Relaxed structures from a DFT study of Pt on Ir's site at the 1/2⟨110⟩ edge dislocation in Ir (Fm-3m)

They can include metastable forms and reference structures, such as a clean host or a free molecule. Learned potentials proposed many of the starting structures, and made any amorphous part.

The defect in the perfect supercell (Ir287Pt), relaxed in PBEsol with the first 48 atoms held:
288
Lattice="21.6691 0 0 10.8345 19.9043 0 0 0 9.383" pbc="T T T"
Ir 5.417 6.635 0
Ir 8.126 6.635 0
Ir 10.835 6.635 0
Ir 13.543 6.635 0
Ir 9.48 2.212 0.782
Ir 17.606 8.846 0.782
Ir 20.315 8.846 0.782
Ir 23.023 8.846 0.782
Ir 20.315 15.481 0.782
Ir 8.126 4.423 1.564
Ir 10.835 4.423 1.564
Ir 18.96 11.058 1.564
Ir 21.669 11.058 1.564
Ir 9.48 0 2.346
Ir 6.772 6.635 2.346
Ir 9.48 6.635 2.346
Ir 12.189 6.635 2.346
Ir 20.315 13.27 2.346
Ir 16.252 8.846 3.128
Ir 18.96 8.846 3.128
Ir 21.669 8.846 3.128
Ir 24.378 8.846 3.128
Ir 9.48 4.423 3.91
Ir 20.315 11.058 3.91
Ir 5.417 6.635 4.692
Ir 8.126 6.635 4.692
Ir 10.835 6.635 4.692
Ir 13.543 6.635 4.692
Ir 9.48 2.212 5.473
Ir 17.606 8.846 5.473
Ir 20.315 8.846 5.473
Ir 23.023 8.846 5.473
Ir 20.315 15.481 5.473
Ir 8.126 4.423 6.255
Ir 10.835 4.423 6.255
Ir 18.96 11.058 6.255
Ir 21.669 11.058 6.255
Ir 9.48 0 7.037
Ir 6.772 6.635 7.037
Ir 9.48 6.635 7.037
Ir 12.189 6.635 7.037
Ir 20.315 13.27 7.037
Ir 16.252 8.846 7.819
Ir 18.96 8.846 7.819
Ir 21.669 8.846 7.819
Ir 24.378 8.846 7.819
Ir 9.48 4.423 8.601
Ir 20.315 11.058 8.601
Ir 0.01 0.017 0.006
Ir 2.711 0.001 0.001
Ir 5.419 0.001 0
Ir 8.126 0 0
Ir 10.834 0 0
Ir 13.542 0.001 0
Ir 16.249 0.001 0.001
Ir 18.951 0.016 0.005
Ir 16.252 6.635 0
Ir 18.96 6.635 0
Ir 21.669 6.635 0
Ir 24.378 6.635 0
Ir 8.125 13.267 0.001
Ir 10.835 13.267 0
Ir 13.544 13.269 0
Ir 16.252 13.269 0.001
Ir 18.961 13.269 0
Ir 21.669 13.269 0
Ir 24.378 13.269 0
Ir 27.085 13.269 0
Ir 1.353 2.21 0.782
Ir 4.064 2.213 0.782
Ir 6.771 2.212 0.782
Ir 12.189 2.212 0.782
Ir 14.896 2.213 0.782
Ir 17.607 2.21 0.781
Ir 20.315 2.214 0.783
Ir 6.772 8.847 0.782
Ir 9.48 8.846 0.782
Ir 12.189 8.847 0.782
Ir 14.898 8.846 0.782
Ir 25.732 8.846 0.782
Ir 9.48 15.465 0.793
Ir 12.187 15.482 0.78
Ir 14.898 15.481 0.782
Ir 17.607 15.481 0.782
Ir 23.023 15.481 0.782
Ir 25.731 15.481 0.782
Ir 28.443 15.483 0.78
Ir 2.708 4.421 1.563
Ir 5.417 4.424 1.564
Ir 13.543 4.424 1.564
Ir 16.253 4.421 1.563
Ir 18.96 4.425 1.565
Ir 21.669 4.425 1.565
Ir 8.126 11.057 1.564
Ir 10.835 11.057 1.564
Ir 13.544 11.058 1.564
Ir 16.252 11.058 1.564
Ir 24.378 11.058 1.564
Ir 27.086 11.058 1.564
Ir 10.845 17.692 1.579
Ir 13.545 17.693 1.567
Ir 16.253 17.693 1.564
Ir 18.961 17.693 1.564
Ir 21.669 17.693 1.564
Ir 24.376 17.693 1.564
Ir 27.085 17.693 1.568
Ir 29.785 17.692 1.58
Ir 1.357 0.002 2.347
Ir 4.065 0.001 2.346
Ir 6.772 0 2.346
Ir 12.188 0 2.346
Ir 14.896 0.001 2.346
Ir 17.603 0.002 2.347
Ir 20.315 -0.002 2.342
Ir 4.064 6.636 2.346
Ir 14.897 6.636 2.346
Ir 17.606 6.635 2.346
Ir 20.315 6.636 2.345
Ir 23.024 6.635 2.346
Ir 9.48 13.271 2.344
Ir 12.19 13.269 2.346
Ir 14.898 13.269 2.346
Ir 17.607 13.269 2.346
Ir 23.023 13.269 2.346
Ir 25.732 13.269 2.346
Ir 28.44 13.269 2.346
Ir 2.71 2.213 3.128
Ir 5.418 2.212 3.128
Ir 8.126 2.212 3.128
Ir 10.834 2.212 3.128
Ir 13.543 2.212 3.128
Ir 16.251 2.213 3.129
Ir 18.96 2.213 3.128
Ir 21.669 2.213 3.128
Ir 5.417 8.847 3.128
Ir 8.126 8.846 3.128
Ir 10.834 8.846 3.128
Ir 13.543 8.847 3.128
Ir 10.835 15.479 3.13
Ir 13.545 15.48 3.127
Ir 16.253 15.481 3.128
Ir 18.961 15.481 3.128
Ir 21.669 15.481 3.128
Ir 24.377 15.481 3.128
Ir 27.085 15.48 3.127
Ir 29.795 15.479 3.13
Ir 4.063 4.424 3.909
Ir 6.771 4.423 3.91
Ir 12.189 4.423 3.909
Ir 14.897 4.423 3.909
Ir 17.606 4.424 3.91
Ir 20.315 4.421 3.911
Ir 23.024 4.424 3.91
Ir 6.771 11.057 3.909
Ir 9.48 11.059 3.908
Ir 12.189 11.057 3.909
Ir 14.898 11.057 3.91
Ir 17.606 11.058 3.91
Ir 23.023 11.058 3.91
Ir 25.732 11.057 3.91
Ir 12.187 17.693 3.91
Ir 14.899 17.693 3.91
Ir 17.606 17.693 3.909
Ir 20.315 17.693 3.91
Ir 23.024 17.693 3.91
Ir 25.73 17.693 3.91
Ir 28.443 17.693 3.909
Ir 31.149 17.693 3.91
Ir 0.001 0.002 4.69
Ir 2.71 0.001 4.692
Ir 5.418 0 4.692
Ir 8.126 0 4.691
Ir 10.834 0 4.691
Ir 13.542 0.001 4.692
Ir 16.25 0.001 4.692
Ir 18.96 0.002 4.69
Ir 16.252 6.634 4.691
Ir 18.961 6.635 4.691
Ir 21.669 6.635 4.691
Ir 24.378 6.634 4.691
Ir 8.126 13.268 4.692
Ir 10.835 13.268 4.692
Ir 13.544 13.268 4.691
Ir 16.252 13.269 4.692
Ir 18.961 13.269 4.691
Ir 21.669 13.269 4.691
Ir 24.377 13.269 4.692
Ir 27.085 13.268 4.691
Ir 1.355 2.212 5.473
Ir 4.063 2.212 5.473
Ir 6.772 2.212 5.473
Ir 12.188 2.212 5.474
Ir 14.897 2.212 5.473
Ir 17.605 2.212 5.473
Ir 20.315 2.21 5.475
Ir 6.771 8.847 5.474
Ir 9.48 8.846 5.474
Ir 12.189 8.847 5.474
Ir 14.898 8.845 5.473
Ir 25.731 8.845 5.473
Ir 9.48 15.482 5.477
Ir 12.191 15.479 5.473
Ir 14.899 15.48 5.473
Ir 17.607 15.481 5.474
Ir 23.023 15.481 5.473
Ir 25.73 15.48 5.473
Ir 28.438 15.479 5.473
Ir 10.845 17.693 6.24
Ir 29.785 17.693 6.24
Ir 2.709 4.423 6.255
Ir 5.417 4.423 6.255
Ir 13.543 4.423 6.255
Ir 16.251 4.423 6.255
Ir 18.96 4.424 6.255
Ir 21.669 4.424 6.255
Ir 8.126 11.056 6.255
Ir 10.835 11.056 6.255
Ir 13.542 11.06 6.256
Ir 16.252 11.057 6.255
Ir 24.378 11.057 6.255
Ir 27.087 11.06 6.256
Ir 13.545 17.692 6.252
Ir 16.253 17.693 6.255
Ir 18.961 17.692 6.255
Ir 21.669 17.693 6.255
Ir 24.376 17.693 6.255
Ir 27.085 17.693 6.253
Ir 1.352 -0.002 7.039
Ir 4.064 0 7.037
Ir 6.772 0 7.037
Ir 12.188 0 7.037
Ir 14.896 0 7.037
Ir 17.608 -0.001 7.039
Ir 20.315 0.016 7.026
Ir 4.063 6.635 7.037
Ir 14.897 6.635 7.038
Ir 17.606 6.634 7.037
Ir 20.315 6.635 7.037
Ir 23.023 6.635 7.037
Ir 9.48 13.267 7.037
Ir 12.188 13.271 7.038
Ir 14.899 13.269 7.037
Ir 17.606 13.27 7.037
Ir 23.024 13.269 7.037
Ir 25.731 13.268 7.037
Ir 28.442 13.271 7.038
Ir 2.709 2.212 7.819
Ir 5.418 2.212 7.819
Ir 8.126 2.212 7.819
Ir 10.834 2.212 7.819
Ir 13.543 2.212 7.819
Ir 16.251 2.212 7.819
Ir 18.96 2.214 7.819
Ir 21.67 2.214 7.819
Ir 5.417 8.846 7.819
Ir 8.126 8.846 7.819
Ir 10.835 8.846 7.82
Ir 13.543 8.847 7.819
Ir 10.844 15.465 7.814
Ir 13.546 15.48 7.819
Ir 16.253 15.48 7.819
Ir 18.961 15.482 7.819
Ir 21.669 15.481 7.819
Ir 24.377 15.48 7.819
Ir 27.083 15.48 7.819
Ir 29.785 15.464 7.814
Ir 4.063 4.423 8.601
Ir 6.771 4.423 8.601
Ir 12.189 4.423 8.601
Ir 14.897 4.424 8.601
Ir 17.605 4.424 8.601
Ir 20.315 4.424 8.601
Ir 23.024 4.424 8.601
Ir 6.771 11.057 8.601
Ir 9.48 11.056 8.601
Ir 12.19 11.057 8.601
Ir 14.898 11.057 8.601
Ir 17.606 11.058 8.601
Ir 23.023 11.058 8.601
Ir 25.732 11.058 8.601
Ir 12.209 17.692 8.601
Ir 14.897 17.693 8.601
Ir 17.604 17.693 8.601
Ir 20.315 17.693 8.601
Ir 23.026 17.693 8.601
Ir 25.733 17.693 8.601
Ir 28.421 17.693 8.601
Pt 31.149 17.693 8.601
